Relaxed structures from a DFT study of the aqueous equilibrium [Hf(OH)2(H2O)6]²⁺ + C2H5NO2 ⇌ [Hf(C2H5NO2)(OH)2(H2O)3]²⁺ + 3 H2O; ligand, in any protonation state: glycinate

They can include metastable forms and fragments. Learned potentials proposed many of the starting structures.

A dissolved species (2 C, 15 H, 1 Hf, 1 N and 8 O atoms, charge +2, singlet), relaxed in B3LYP-D4 in a continuum of water:
27
pbc="F F F"
Hf -0.46 0.64 -0.255
N 1.773 -2.331 0.92
C 0.49 -2.964 1.308
C -0.584 -1.946 1.675
O -1.612 -2.34 2.22
O -0.342 -0.712 1.372
H 2.21 -1.848 1.714
H 2.44 -3.039 0.59
H 0.123 -3.547 0.451
H 0.658 -3.649 2.148
O 0.998 2.366 -0.706
O -2.098 -0.412 -0.693
O -0.67 1.033 -2.524
O -1.89 2.432 -0.44
O -0.322 1.836 1.679
O 1.128 -0.451 -0.895
H 0.652 3.248 -0.923
H 1.717 2.191 -1.336
H -2.703 -0.216 -1.422
H 0.094 1.408 -2.994
H -0.956 0.265 -3.046
H -1.648 3.299 -0.074
H -2.228 2.603 -1.336
H -0.036 1.353 2.472
H 0.092 2.714 1.708
H 1.55 -0.32 -1.756
H 1.627 -1.615 0.144

A dissolved species (2 C, 17 H, 1 Hf, 1 N and 9 O atoms, charge +2, singlet), relaxed in B3LYP-D4 in a continuum of water:
30
pbc="F F F"
Hf -0.929 0.53 -0.374
N 2.142 -2.2 0.718
C 2.301 -1.231 1.832
C 1.627 0.092 1.503
O 1.093 0.166 0.34
O 1.606 0.991 2.354
H 1.151 -2.248 0.404
H 2.702 -1.929 -0.102
H 1.832 -1.654 2.731
H 3.371 -1.08 2.031
O -2.321 -0.038 -1.722
O -0.646 -1.884 -0.284
O -1.779 0.011 1.371
O -0.15 2.312 -1.641
O 0.446 -0.204 -2.16
O -2.585 2.17 -0.403
O -0.426 2.333 1.107
H 2.445 -3.141 1.001
H -2.231 -0.852 -2.236
H -1.304 -2.352 0.255
H -0.669 -2.324 -1.151
H -2.377 -0.742 1.467
H -0.751 3.066 -1.765
H 0.18 2.064 -2.52
H 0.048 -0.737 -2.867
H 1.261 -0.66 -1.894
H -3.394 1.833 -0.823
H -2.848 2.519 0.464
H -0.115 3.148 0.681
H 0.323 2.039 1.685

A dissolved species (2 C, 13 H, 1 Hf, 1 N and 7 O atoms, charge +2, singlet), relaxed in B3LYP-D4 in a continuum of water:
24
pbc="F F F"
Hf -0.505 -1.386 0.091
N 0.348 3.399 -0.877
C -0.098 2.791 0.401
C -0.21 1.292 0.296
O 0.015 0.694 -0.797
O -0.537 0.618 1.311
H -0.305 3.198 -1.648
H 1.276 3.054 -1.164
H -1.078 3.211 0.669
H 0.621 3.051 1.189
O -2.403 -1.249 -0.233
O -0.308 -3.376 0.03
O 0.012 -1.62 -2.082
O 1.737 -1.233 0.491
O -0.646 -1.849 2.276
H 0.532 -3.854 -0.014
H 2.218 -2.013 0.812
H -0.499 -1.181 2.967
H 0.427 -0.905 -2.591
H -3.337 -1.112 -0.413
H 0.414 4.422 -0.787
H -0.361 -2.71 2.622
H 2.324 -0.779 -0.137
H 0.364 -2.463 -2.411

A dissolved species (2 C, 15 H, 1 Hf, 1 N and 8 O atoms, charge +2, singlet), relaxed in B3LYP-D4 in a continuum of water:
27
pbc="F F F"
Hf 0.143 0.37 -0.303
N -0.577 0.096 1.938
C 0.086 -1.026 2.622
C 1.425 -1.307 1.959
O 1.564 -0.776 0.78
O 2.28 -2.008 2.496
H -1.594 0.001 1.995
H -0.355 0.972 2.418
H -0.524 -1.936 2.511
H 0.226 -0.844 3.697
O -1.925 1.374 -0.136
O 2.097 0.951 -1.363
O 0.648 2.191 0.334
O -1.403 -1.282 -0.338
O -0.511 0.955 -2.401
O 0.814 -1.43 -1.683
H -1.329 -1.972 -1.017
H 1.62 -1.884 -1.386
H 0.061 0.803 -3.172
H -2.686 1 -0.61
H 2.344 0.579 -2.225
H 0.12 2.741 0.928
H -2.308 -1.29 0.013
H -1.937 2.33 -0.311
H -1.427 0.819 -2.695
H 2.258 1.908 -1.406
H 0.891 -1.336 -2.647

A dissolved species (2 C, 15 H, 1 Hf, 1 N and 8 O atoms, charge +2, singlet), relaxed in B3LYP-D4 in a continuum of water:
27
pbc="F F F"
Hf 0.782 0.897 -0.937
N -2.135 -2.227 1.155
C -0.814 -2.467 1.787
C 0.257 -1.519 1.272
O 1.407 -1.653 1.732
O -0.101 -0.653 0.409
H -2.838 -2.883 1.521
H -2.097 -2.348 0.134
H -0.512 -3.503 1.58
H -0.92 -2.343 2.873
O 2.412 0.318 0.441
O 0.012 2.769 -1.99
O -1.532 0.916 -1.105
O 2.355 1.804 -1.82
O 0.777 -0.537 -2.316
O 0.334 2.25 0.861
H 0.519 1.908 1.752
H -1.94 1.106 -1.966
H 3.224 1.385 -1.885
H -0.732 3.301 -1.661
H 3.351 0.356 0.205
H 0.171 -1.29 -2.284
H -2.476 -1.272 1.337
H -0.523 2.706 0.915
H -1.93 0.088 -0.788
H 0.723 3.383 -2.238
H 2.228 -0.491 1.016

A dissolved species (2 C, 13 H, 1 Hf, 1 N and 7 O atoms, charge +2, singlet), relaxed in B3LYP-D4 in a continuum of water:
24
pbc="F F F"
Hf -0.515 1.183 -1.163
N 0.248 -1.329 2.736
C 1.507 -1.426 1.957
C 1.453 -0.619 0.673
O 0.368 0.022 0.439
O 2.45 -0.625 -0.066
H 0.045 -0.36 3.019
H 0.304 -1.898 3.592
H 2.335 -1.065 2.583
H 1.687 -2.481 1.714
O -2.499 0.945 -0.186
O -0.999 -0.945 -1.792
O 1.546 0.992 -1.905
O -0.354 2.931 -0.271
O -1.097 1.741 -2.943
H -0.562 -1.662 2.194
H -2.934 0.08 -0.1
H -2.747 1.479 0.587
H -1.005 -1.691 -1.17
H -1.657 -1.14 -2.48
H 1.717 0.814 -2.844
H 2.085 0.353 -1.344
H -0.227 3.192 0.651
H -1.15 1.509 -3.878

A dissolved species with 12 outer waters (2 C, 37 H, 1 Hf, 1 N and 19 O atoms, charge +2, singlet), relaxed in B3LYP-D4 in a continuum of water:
60
pbc="F F F"
Hf 0.852 1.023 -0.855
N 1.7 -2.485 1.982
C 2.829 -2.556 1.032
C 2.729 -1.501 -0.057
O 1.893 -0.555 0.159
O 3.451 -1.589 -1.063
H 1.615 -1.547 2.429
H 1.809 -3.198 2.736
H 3.771 -2.404 1.58
H 2.856 -3.555 0.576
O -0.642 1.032 0.745
O -0.354 -0.77 -1.493
O 2.43 0.58 -2.312
O 1.718 2.519 0.094
O -0.1 2.008 -2.318
H 0.795 -2.654 1.492
H -1.407 0.396 0.826
H -0.836 1.864 1.278
H -0.373 -1.547 -0.876
H -1.305 -0.596 -1.721
H 2.259 0.597 -3.305
H 2.948 -0.232 -2.07
H 1.821 2.707 1.049
H -0.298 1.581 -3.18
O 2.108 -4.428 4.024
H 1.878 -4.103 4.909
H 1.579 -5.235 3.918
O -2.751 2.459 -2.113
H -3.046 3.104 -1.453
H -1.758 2.424 -2.056
O -0.936 3.224 2.158
H -0.033 3.216 2.558
H -1.549 3.151 2.905
O -0.684 -2.68 0.419
H -1.042 -3.545 0.169
H -1.455 -2.15 0.731
O -2.896 2.538 -4.872
H -2.992 2.602 -3.893
H -3.746 2.199 -5.191
O -0.627 -0.409 5.195
H -1.255 0.306 5.385
H -1.186 -1.192 5.059
O 1.666 2.777 2.897
H 2.259 3.162 3.559
H 1.57 1.819 3.12
O 1.022 0.11 3.057
H 0.4 -0.06 3.805
H 0.452 0.288 2.285
O -2.603 -0.764 0.841
H -2.962 -0.634 -0.071
H -3.348 -0.662 1.452
O -0.838 0.755 -4.741
H -1.226 -0.096 -4.484
H -1.607 1.361 -4.899
O 1.909 0.73 -4.883
H 0.926 0.735 -4.946
H 2.198 -0.037 -5.4
O -2.988 -0.223 -1.791
H -3.038 0.76 -1.916
H -3.564 -0.619 -2.462

A dissolved species with 12 outer waters (2 C, 37 H, 1 Hf, 1 N and 19 O atoms, charge +2, singlet), relaxed in B3LYP-D4 in a continuum of water:
60
pbc="F F F"
Hf 0.96 0.952 -0.563
N 0.983 -1.322 3.357
C 2.332 -1.64 2.836
C 2.549 -1.017 1.468
O 1.527 -0.439 0.96
O 3.664 -1.088 0.929
H 0.843 -0.282 3.402
H 0.862 -1.704 4.302
H 3.089 -1.258 3.534
H 2.446 -2.731 2.761
O -1.099 0.849 0.083
O 0.509 -0.951 -1.665
O 3.073 0.571 -1.147
O 1.342 2.4 0.775
O 0.729 1.972 -2.245
H 0.24 -1.733 2.747
H -1.644 0.007 -0.036
H -1.379 1.249 0.967
H 0.707 -1.818 -1.2
H -0.343 -1.095 -2.164
H 3.127 0.155 -2.059
H 3.495 -0.061 -0.507
H 1.331 3.356 0.63
H 1.103 1.936 -3.15
O 2.763 -0.587 -3.516
H 2.482 0.176 -4.07
H 1.929 -0.922 -3.134
O 0.995 -3.216 -0.376
H 0.36 -3.132 0.378
H 0.704 -3.998 -0.868
O -1.795 1.828 2.414
H -0.939 1.71 2.902
H -2.428 1.237 2.851
O -5.129 -1.024 0.323
H -5.364 -0.091 0.452
H -5.416 -1.462 1.14
O -0.83 -2.645 1.597
H -1.478 -2.196 0.997
H -1.317 -3.375 2.007
O 1.845 1.721 -4.796
H 1.237 1.644 -5.549
H 2.5 2.384 -5.067
O 0.73 1.49 3.318
H 1.105 2.039 4.045
H 1.07 1.864 2.468
O -2.461 -1.356 -0.177
H -2.361 -1.545 -1.14
H -3.428 -1.244 -0.002
O -1.829 -1.485 -2.836
H -2.239 -0.734 -3.35
H -1.84 -2.257 -3.421
O -2.827 0.659 -4.103
H -3.794 0.684 -4.152
H -2.577 1.381 -3.469
O -1.979 2.534 -2.317
H -1 2.418 -2.379
H -2.175 2.141 -1.449
O 1.786 3.004 5.374
H 2.122 2.457 6.102
H 1.134 3.588 5.792

A dissolved species with 12 outer waters (2 C, 37 H, 1 Hf, 1 N and 19 O atoms, charge +2, singlet), relaxed in B3LYP-D4 in a continuum of water:
60
pbc="F F F"
Hf -1.273 -0.612 0.479
N 0.869 3.724 -0.027
C -0.267 3.462 0.882
C -0.721 2.031 0.748
O -0.509 1.407 -0.327
O -1.296 1.426 1.7
H 0.636 3.524 -1.023
H 1.661 3.1 0.219
H -1.105 4.125 0.62
H 0.035 3.67 1.916
O -3.028 -0.114 -0.275
O -1.441 -2.627 0.254
O -0.222 -0.911 -1.506
O 0.82 -0.647 1.304
O -1.929 -1.139 2.511
H -1.639 -3.197 1.019
H 1.314 -1.497 1.128
H -1.696 -0.55 3.281
H 0.589 -0.35 -1.659
H -3.279 0.72 -0.728
H 1.181 4.72 0.05
H -1.835 -2.092 2.795
H 1.46 0.093 1.12
H 0.059 -1.845 -1.688
O -3.435 2.218 -1.744
H -2.785 1.877 -2.401
H -4.274 2.276 -2.225
O 2.47 1.371 0.592
H 2.465 1.1 -0.36
H 3.394 1.322 0.88
O 1.043 -4.299 3.01
H 1.439 -3.848 2.226
H 1.482 -3.901 3.777
O 1.614 6.432 0.265
H 1.798 6.891 -0.57
H 2.419 6.556 0.794
O -1.448 1.086 -3.312
H -1.629 0.792 -4.218
H -1.159 0.288 -2.826
O 2.021 -2.985 0.781
H 2.976 -2.987 0.617
H 1.59 -3.281 -0.063
O 0.456 -3.513 -1.355
H -0.339 -3.425 -0.762
H 0.327 -4.308 -1.922
O -1.29 0.703 4.353
H -0.421 0.575 4.765
H -1.127 1.29 3.587
O -1.593 -3.727 2.881
H -2.113 -4.294 3.469
H -0.638 -3.976 3.006
O 1.954 0.641 -1.969
H 1.584 1.474 -2.357
H 2.598 0.304 -2.61
O 0.107 -5.754 -2.935
H 0.852 -6.374 -2.881
H 0.028 -5.552 -3.881
O 0.591 2.872 -2.784
H -0.188 2.334 -3.067
H 0.846 3.401 -3.554

A dissolved species with 12 outer waters (2 C, 37 H, 1 Hf, 1 N and 19 O atoms, charge +2, singlet), relaxed in B3LYP-D4 in a continuum of water:
60
pbc="F F F"
Hf -1.125 -1.127 0.279
N -0.154 3.527 -0.801
C -0.739 3.044 0.465
C -0.931 1.55 0.439
O -0.477 0.878 -0.534
O -1.516 0.941 1.375
H -0.792 3.33 -1.605
H 0.741 3.05 -1.03
H -1.706 3.537 0.637
H -0.072 3.297 1.302
O -2.982 -0.839 -0.457
O -1.086 -3.164 0.235
O -0.271 -1.479 -1.737
O 0.965 -0.962 1.067
O -1.625 -1.597 2.371
H -0.831 -3.637 -0.569
H 1.298 -1.75 1.582
H -1.406 -0.956 3.12
H -0.172 -0.693 -2.34
H -3.458 -1.531 -0.939
H 0.019 4.557 -0.755
H -1.41 -2.506 2.693
H 1.705 -0.691 0.427
H 0.579 -2 -1.813
O 2.871 -0.346 -0.593
H 2.736 -1.094 -1.215
H 2.624 0.469 -1.093
O 0.248 6.323 -0.577
H -0.099 6.827 -1.33
H 1.183 6.578 -0.525
O 0.061 0.646 -3.393
H 0.134 0.452 -4.34
H -0.669 1.312 -3.302
O 2.616 -4.438 0.066
H 2.352 -4.019 0.92
H 2.09 -5.251 0.012
O 1.788 -3.148 2.365
H 2.35 -3.076 3.151
H 0.957 -3.603 2.65
O -0.713 -4.138 2.65
H -1.125 -4.968 2.93
H -0.884 -4.031 1.673
O -3.769 1.604 -1.304
H -3.517 0.692 -0.997
H -4.644 1.508 -1.707
O 2.037 1.926 -1.94
H 1.404 1.5 -2.569
H 2.701 2.363 -2.494
O -0.989 0.053 4.318
H -0.733 -0.435 5.116
H -0.151 0.453 3.973
O 2.09 -2.678 -1.902
H 2.366 -3.055 -2.751
H 2.275 -3.372 -1.212
O 1.215 1.046 3.05
H 2.068 0.899 3.486
H 1.179 0.38 2.329
O -1.819 2.556 -2.886
H -2.198 3.083 -3.605
H -2.591 2.202 -2.364

A dissolved species with 12 outer waters (2 C, 41 H, 1 Hf, 1 N and 21 O atoms, charge +2, singlet), relaxed in B3LYP-D4 in a continuum of water:
66
pbc="F F F"
Hf -0.647 -0.064 0.614
N 2.584 -2.856 0.855
C 3.038 -1.994 1.969
C 2.283 -0.672 1.964
O 1.374 -0.586 1.074
O 2.563 0.212 2.787
H 1.553 -2.956 0.868
H 2.82 -2.411 -0.055
H 2.855 -2.508 2.923
H 4.118 -1.815 1.874
O -2.263 -0.655 -0.597
O -0.461 -2.526 0.757
O -1.513 -0.558 2.391
O 0.19 1.597 -0.707
O 0.252 -0.922 -1.349
O -2.095 1.691 0.816
O 0.198 1.555 2.092
H 3.027 -3.801 0.905
H -3.126 -0.483 -0.195
H -0.921 -2.932 1.527
H -0.839 -2.964 -0.033
H -1.722 -1.472 2.652
H -0.126 2.535 -0.625
H 0.18 1.423 -1.685
H -0.191 -1.696 -1.751
H 1.23 -1.074 -1.404
H -2.573 2.059 0.031
H -2.729 1.636 1.572
H 0.172 2.532 1.915
H 1.097 1.331 2.414
O 3.047 1.472 -0.671
H 2.076 1.579 -0.578
H 3.39 1.556 0.231
O -0.006 1.485 -3.402
H -0.934 1.135 -3.393
H 0.52 0.841 -3.899
O -3.148 2.831 -1.407
H -3.054 2.109 -2.077
H -4.068 3.131 -1.447
O -1.59 -2.939 -1.745
H -2.108 -2.156 -1.418
H -2.144 -3.411 -2.384
O 0.364 4.222 -3.429
H 0.295 3.244 -3.53
H 1.313 4.415 -3.465
O -3.493 1.088 3.057
H -3.251 1.643 3.813
H -2.763 0.411 2.979
O -0.752 4.136 -0.922
H -0.319 4.296 -1.796
H -1.664 3.835 -1.131
O 0.067 4.222 1.685
H 0.923 4.67 1.765
H -0.188 4.315 0.737
O -1.828 -3.34 2.985
H -2.652 -3.843 2.891
H -1.363 -3.744 3.735
O -2.523 0.658 -2.911
H -2.426 0.095 -2.088
H -3.118 0.179 -3.506
O 2.959 -1.159 -1.429
H 3.394 -1.288 -2.286
H 3.12 -0.214 -1.175
O 3.858 -5.381 1.105
H 3.252 -6.14 1.115
H 4.484 -5.581 0.391

A dissolved species with 12 outer waters (2 C, 41 H, 1 Hf, 1 N and 21 O atoms, charge +2, singlet), relaxed in B3LYP-D4 in a continuum of water:
66
pbc="F F F"
Hf -0.677 1.198 -0.022
N 2.225 -1.705 1.049
C 2.616 -0.706 2.067
C 1.967 0.641 1.785
O 1.295 0.704 0.702
O 2.095 1.573 2.595
H 1.198 -1.71 0.931
H 2.611 -1.471 0.11
H 2.296 -1.056 3.057
H 3.71 -0.602 2.075
O -2.346 0.591 -1.08
O -0.731 -1.096 0.582
O -1.677 1.13 1.808
O 0.45 2.52 -1.458
O 0.237 -0.054 -1.72
O -2.026 3.073 -0.364
O 0.058 3.036 1.284
H 2.533 -2.665 1.332
H -2.483 -0.361 -1.185
H -0.916 -1.434 1.495
H -1.011 -1.758 -0.082
H -2.295 0.388 1.879
H 0.521 3.482 -1.262
H 0.251 2.429 -2.436
H -0.201 -0.93 -1.863
H 1.205 -0.254 -1.662
H -2.736 2.823 -0.976
H -2.483 3.346 0.479
H 0.328 3.85 0.802
H 0.83 2.754 1.824
O -2.706 -1.77 -3.923
H -3.639 -2.014 -3.826
H -2.696 -0.782 -3.916
O 2.895 -4.226 2.1
H 2.615 -4.979 1.559
H 2.214 -4.15 2.817
O -3.005 3.434 2.11
H -3.954 3.262 2.206
H -2.567 2.541 2.167
O -0.166 2.355 -4.035
H -1.019 1.852 -4.012
H 0.446 1.8 -4.542
O 2.575 -2.99 -3.395
H 1.683 -2.965 -3.776
H 2.637 -3.864 -2.979
O 0.675 5.065 -0.469
H 0.005 5.746 -0.64
H 1.528 5.526 -0.489
O -0.396 0.572 4.104
H 0.527 0.862 4.023
H -0.829 0.898 3.269
O -0.845 -1.935 3.155
H -0.645 -1.065 3.595
H -1.711 -2.202 3.5
O -2.509 0.991 -3.697
H -3.308 1.488 -3.929
H -2.491 0.947 -2.695
O 2.818 -0.925 -1.625
H 3.56 -0.356 -1.882
H 2.801 -1.669 -2.277
O -1.093 -2.42 -1.846
H -1.725 -2.27 -2.598
H -0.578 -3.207 -2.077
O 1.078 -3.717 4.06
H 0.367 -3.11 3.739
H 0.613 -4.456 4.48

A dissolved species with 12 outer waters (2 C, 39 H, 1 Hf, 1 N and 20 O atoms, charge +2, singlet), relaxed in B3LYP-D4 in a continuum of water:
63
pbc="F F F"
Hf -0.241 0.563 0.595
N 1.482 -2.896 1.234
C 0.432 -3.069 2.26
C 0.021 -1.751 2.9
O -0.582 -1.774 3.984
O 0.305 -0.68 2.261
H 2.424 -2.789 1.666
H 1.473 -3.689 0.569
H -0.464 -3.488 1.78
H 0.775 -3.776 3.026
O 0.824 2.404 -0.149
O -1.833 -0.697 0.581
O -0.641 0.492 -1.607
O -1.918 2.094 0.439
O 0.021 1.877 2.392
O 1.385 -0.488 -0.155
H 0.326 2.947 -0.822
H 1.734 2.279 -0.525
H -2.619 -0.437 0.08
H -0.004 0.897 -2.247
H -1.492 0.31 -2.084
H -1.733 2.981 0.824
H -2.371 2.254 -0.432
H -0.354 1.53 3.254
H -0.241 2.823 2.309
H 1.438 -0.536 -1.12
H 1.338 -2.027 0.659
O 3.943 -2.037 2.403
H 4.747 -2.578 2.38
H 4.087 -1.336 1.728
O -0.417 3.722 -2.151
H -1.341 3.392 -2.168
H 0.061 3.158 -2.79
O -3.027 2.606 -1.947
H -3.17 1.73 -2.374
H -3.875 3.073 -1.982
O 3.228 2.02 -1.325
H 3.84 2.771 -1.36
H 3.672 1.325 -0.784
O 3.989 -0.15 0.28
H 4.414 -0.735 -0.366
H 3.009 -0.318 0.173
O -2.905 0.069 -2.978
H -3.234 -0.843 -2.741
H -2.722 0.043 -3.929
O -3.686 -2.404 -2.271
H -2.986 -2.783 -1.676
H -3.74 -3.008 -3.026
O -1.056 4.324 1.773
H -0.536 4.997 1.305
H -1.611 4.81 2.403
O -1.041 0.875 4.621
H -0.559 1.088 5.434
H -0.9 -0.095 4.479
O -1.857 -3.235 -0.45
H -1.701 -2.352 -0.033
H -0.978 -3.61 -0.662
O 1.203 1.649 -3.232
H 1.456 1.235 -4.071
H 2.026 1.719 -2.699
O 0.629 -4.558 -0.938
H 0.492 -5.518 -0.905
H 1.061 -4.4 -1.793

A dissolved species with 12 outer waters (2 C, 39 H, 1 Hf, 1 N and 20 O atoms, charge +2, singlet), relaxed in B3LYP-D4 in a continuum of water:
63
pbc="F F F"
Hf -0.641 0.064 0.101
N 2.583 -1.795 1.044
C 1.831 -2.986 1.485
C 0.359 -2.67 1.724
O -0.371 -3.552 2.2
O -0.031 -1.491 1.427
H 2.581 -1.05 1.767
H 3.569 -2.021 0.816
H 1.9 -3.76 0.708
H 2.274 -3.384 2.408
O 0.496 1.962 -0.406
O -2.201 -1.173 -0.169
O -1.203 0.609 -2.051
O -2.29 1.57 0.392
O -0.32 1.028 2.104
O 0.982 -0.744 -0.919
H 0.081 2.801 -0.084
H 1.456 1.973 -0.14
H -2.902 -1.091 -0.843
H -0.556 1.197 -2.469
H -1.341 -0.158 -2.674
H -2.001 2.513 0.47
H -3.066 1.542 -0.236
H -0.936 0.625 2.785
H 0.61 0.885 2.426
H 1.313 -0.265 -1.692
H 2.124 -1.374 0.194
O 5.344 -2.037 0.247
H 6.022 -1.852 0.916
H 5.69 -2.787 -0.263
O 2.295 0.617 2.634
H 2.733 0.912 3.446
H 2.678 1.158 1.899
O -4.409 1.426 -1.231
H -4.394 2.101 -1.927
H -4.328 0.565 -1.705
O -1.647 -1.569 -3.546
H -1.024 -2.207 -3.104
H -1.425 -1.572 -4.489
O -2.897 -2.257 2.255
H -2.096 -2.82 2.343
H -2.766 -1.855 1.36
O 0.073 -3.046 -2.064
H 0.47 -2.255 -1.614
H 0.808 -3.473 -2.528
O 4.428 0.161 -1.219
H 3.819 -0.217 -1.872
H 4.789 -0.614 -0.732
O -4.056 -1.07 -2.332
H -4.732 -1.758 -2.413
H -3.305 -1.344 -2.907
O -1.913 5.686 -1.516
H -1.312 6.426 -1.694
H -2.768 6.106 -1.329
O -2.022 -0.149 3.777
H -2.781 0.403 4.019
H -2.401 -0.905 3.254
O 3.067 1.873 0.354
H 3.591 1.249 -0.221
H 3.553 2.711 0.354
O -1.078 3.995 0.439
H -0.935 4.477 1.268
H -1.372 4.663 -0.231

A dissolved species with 12 outer waters (2 C, 41 H, 1 Hf, 1 N and 21 O atoms, charge +2, singlet), relaxed in B3LYP-D4 in a continuum of water:
66
pbc="F F F"
Hf 0.117 1.057 -0.266
N 1.178 -1.396 3.535
C 2.226 -0.352 3.514
C 1.987 0.672 2.414
O 1.056 0.395 1.587
O 2.711 1.682 2.374
H 1.106 -1.913 2.625
H 0.244 -0.963 3.722
H 2.251 0.154 4.488
H 3.204 -0.825 3.345
O -1.548 0.042 1.075
O -0.102 -1.085 -0.958
O 2.291 0.139 -0.806
O -0.845 2.606 0.71
O 0.48 1.729 -2.163
H 1.368 -2.083 4.274
H -1.956 -0.799 0.825
H -1.413 -0.003 2.057
H 0.504 -1.418 -1.667
H -0.983 -1.561 -1.065
H 2.305 -0.491 -1.563
H 2.702 -0.348 -0.076
H -0.413 3.455 0.537
H 1.372 2.059 -2.377
O 1.733 2.679 0.079
H 2.38 2.764 -0.665
H 2.237 2.468 0.907
O -1.906 1.041 -1.398
H -2.697 0.554 -1.056
H -1.802 0.769 -2.339
O -2.339 -2.439 -1.1
H -3.077 -1.807 -0.936
H -2.265 -2.989 -0.289
O 1.884 -1.928 -2.537
H 1.904 -2.126 -3.485
H 2.138 -2.757 -2.052
O -4.125 -0.375 -0.685
H -4.871 -0.227 -1.319
H -4.491 -0.234 0.201
O 3.118 2.877 -2.229
H 3.921 2.355 -2.376
H 3.317 3.787 -2.559
O -6.068 0.018 -2.554
H -6.901 -0.449 -2.384
H -6.325 0.949 -2.646
O 2.446 -3.965 -0.84
H 2.115 -4.844 -1.08
H 1.865 -3.663 -0.1
O 3.533 5.444 -3.087
H 4.282 5.883 -2.653
H 3.724 5.519 -4.036
O -0.66 2.647 3.401
H -0.75 2.647 2.405
H -1.323 3.278 3.719
O 0.81 -2.807 1.092
H 0.565 -2.1 0.456
H -0.036 -3.296 1.214
O -1.032 0.517 -3.972
H -0.314 0.953 -3.434
H -0.758 -0.409 -4.056
O -1.201 0.063 3.762
H -1.039 1.048 3.771
H -1.979 -0.096 4.316
O -1.754 -3.928 1.223
H -2.249 -3.68 2.02
H -1.855 -4.892 1.158

A dissolved species with 12 outer waters (2 C, 41 H, 1 Hf, 1 N and 21 O atoms, charge +2, singlet), relaxed in B3LYP-D4 in a continuum of water:
66
pbc="F F F"
Hf -1.601 0.955 -0.044
N 0.663 -2.16 2.561
C 1.217 -0.864 3.013
C 0.753 0.267 2.109
O -0.302 0.041 1.442
O 1.404 1.332 2.078
H -0.381 -2.163 2.544
H 0.973 -2.923 3.174
H 0.874 -0.658 4.038
H 2.312 -0.922 3.014
O -2.909 0.519 1.906
O -2.634 -1.113 -0.246
O -0.297 -0.626 -1.168
O -1.707 2.754 0.927
O -1.811 1.517 -2.002
H 1.004 -2.35 1.587
H -2.732 -0.376 2.269
H -2.701 1.155 2.634
H -2.027 -1.572 -0.855
H -3.553 -1.21 -0.639
H 0.001 -0.376 -2.076
H 0.436 -1.146 -0.736
H -1.265 3.526 0.533
H -1.066 1.393 -2.615
O 0.473 1.99 -0.394
H 1.155 1.651 -1.033
H 0.924 1.977 0.485
O -3.854 1.472 -0.36
H -4.426 1.067 0.311
H -4.228 1.25 -1.243
O 6.103 -1.634 -1.166
H 6.074 -2.602 -1.093
H 6.273 -1.468 -2.107
O -0.148 4.689 -0.697
H 0.235 3.785 -0.716
H 0.499 5.222 -0.21
O 2.171 -4.365 -1.52
H 1.856 -5.181 -1.099
H 1.741 -4.361 -2.39
O 1.631 -2.098 -0.047
H 2.454 -1.546 -0.09
H 1.819 -2.911 -0.573
O -4.152 0.763 -3
H -3.216 1.062 -2.811
H -4.536 1.404 -3.616
O -2.065 2.544 3.531
H -1.879 2.818 2.588
H -2.767 3.136 3.841
O 0.466 0.444 -3.532
H 0.648 -0.075 -4.329
H 1.342 0.715 -3.167
O -4.977 -1.361 -1.455
H -4.815 -0.691 -2.158
H -5.045 -2.211 -1.916
O 3.775 -0.447 -0.283
H 4.613 -0.867 -0.59
H 3.994 0.064 0.536
O 4.142 1.009 2.011
H 4.563 1.868 1.854
H 3.185 1.21 2.138
O 2.534 1.225 -1.982
H 3.119 1.974 -2.17
H 3.054 0.605 -1.401
O -2.208 -2.16 2.34
H -2.398 -2.101 1.38
H -2.78 -2.863 2.683
